Relaxed surfaces of KNb3Se2O12 (R-3m)

Miller indices refer to the conventional cell with roughly a = 7.3 Å, c = 17.3 Å. A slab's termination, or an adsorbate's site, needn't be the most stable one. Unless it was free, the lattice is the bulk crystal's, which may come from another functional.

A (10-14) slab (3 K, 9 Nb, 36 O and 6 Se atoms), relaxed in r2SCAN+rVV10 with the first 20 atoms held:
54
Lattice="7.2874 0 0 0 10.1256 0 0 0 26.091" pbc="T T F"
Nb 1.822 2.077 11.29
Nb 5.466 2.077 11.29
O 0 7.995 11.747
O 3.644 1.895 11.908
O 1.339 0.331 11.963
O 5.949 0.331 11.963
Se 0 6.315 11.95
K 3.644 4.517 13.045
O 1.307 6.114 13.006
O 5.98 6.114 13.006
Nb 0 9.58 13.045
O 1.307 2.92 13.085
O 5.98 2.92 13.085
Se 0 2.719 14.141
O 1.339 8.703 14.128
O 5.949 8.703 14.128
O 3.644 7.139 14.183
O 0 1.039 14.344
Nb 1.822 6.958 14.801
Nb 5.466 6.958 14.801
O 5.172 7.302 6.274
Nb 4.573 6.9 7.842
O 2.97 5.867 8.133
O 3.684 3.125 8.199
Se 3.663 1.446 8.429
O 5.448 5.504 8.654
O 4.696 8.346 9.21
O 2.33 1.24 9.469
O 4.99 1.225 9.474
Nb 3.697 4.689 9.509
K 7.272 9.605 9.452
O 2.16 8.257 9.868
O 2.325 3.873 10.538
O 5.004 3.83 10.645
Se 3.585 8.06 10.617
O 0.018 2.25 10.664
O 3.73 6.325 10.76
O 3.73 2.709 15.331
O 5.004 5.204 15.446
O 0.018 6.784 15.427
Se 3.585 0.974 15.474
O 2.325 5.161 15.553
O 2.16 0.777 16.223
Nb 3.697 4.345 16.582
O 2.33 7.794 16.622
O 4.99 7.809 16.617
K 7.272 9.555 16.639
O 4.696 0.688 16.881
O 5.448 3.53 17.437
Se 3.663 7.589 17.662
O 3.684 5.909 17.892
O 2.97 3.167 17.958
Nb 4.573 2.134 18.249
O 5.172 1.732 19.817

A (10-14) slab (5 K, 15 Nb, 60 O and 10 Se atoms), relaxed in r2SCAN+rVV10 with the first 34 atoms held:
90
Lattice="7.2874 0 0 0 10.1256 0 0 0 33.1116" pbc="T T F"
O 1.307 2.92 13.085
O 5.98 2.92 13.085
Se 0 2.719 14.141
O 1.339 8.703 14.128
O 5.949 8.703 14.128
O 3.644 7.139 14.183
O 0 1.039 14.344
Nb 1.822 6.958 14.801
Nb 5.466 6.958 14.801
O 3.644 2.751 15.257
O 0 6.776 15.418
Se 3.644 1.071 15.46
O 2.305 5.212 15.473
O 4.982 5.212 15.473
O 2.337 0.869 16.516
O 4.951 0.869 16.516
Nb 3.644 4.335 16.556
O 2.337 7.801 16.595
O 4.951 7.801 16.595
K 0 9.398 16.556
O 2.305 3.459 17.639
O 4.982 3.459 17.639
O 0 1.894 17.693
Se 3.644 7.6 17.651
O 3.644 5.92 17.854
Nb 1.822 1.713 18.311
Nb 5.466 1.713 18.311
O 0 7.631 18.767
O 3.644 1.532 18.928
Se 0 5.951 18.971
O 1.339 10.093 18.983
O 5.949 10.093 18.983
O 1.307 5.75 20.027
O 5.98 5.75 20.027
O 4.958 7.361 6.218
Nb 4.446 6.933 7.809
O 3.685 3.124 8.185
O 2.854 5.883 8.173
Se 3.694 1.445 8.425
O 5.37 5.533 8.538
O 4.612 8.381 9.175
K 7.267 9.577 9.438
O 2.378 1.218 9.485
O 5.038 1.254 9.451
Nb 3.642 4.695 9.482
O 2.117 8.209 9.989
O 2.34 3.877 10.535
O 0.086 2.292 10.621
O 5.036 3.861 10.594
Se 3.594 8.049 10.644
O 3.795 6.322 10.751
Nb 5.628 2.173 11.2
Nb 1.953 2.008 11.348
O 7.164 7.992 11.731
O 5.997 0.352 11.909
O 3.707 1.935 11.905
Se 7.273 6.296 11.93
O 1.392 0.331 11.962
K 3.665 4.558 13.002
O 1.323 6.129 12.968
O 5.987 6.064 13.024
Nb 7.245 9.568 13.026
O 1.323 2.542 20.143
O 5.987 2.606 20.088
K 3.665 4.112 20.11
Nb 7.245 9.228 20.086
O 1.392 8.339 21.149
Se 7.273 2.374 21.182
O 3.707 6.735 21.207
O 5.997 8.319 21.202
O 7.164 0.678 21.381
Nb 1.953 6.662 21.763
Nb 5.628 6.498 21.912
O 3.795 2.348 22.36
Se 3.594 0.621 22.467
O 5.036 4.81 22.518
O 0.086 6.378 22.491
O 2.34 4.793 22.577
O 2.117 0.461 23.123
Nb 3.642 3.976 23.63
O 2.378 7.452 23.627
O 5.038 7.416 23.661
K 7.267 9.219 23.674
O 4.612 0.29 23.937
O 5.37 3.137 24.574
Se 3.694 7.225 24.686
O 2.854 2.788 24.938
O 3.685 5.546 24.927
Nb 4.446 1.737 25.303
O 4.958 1.309 26.894
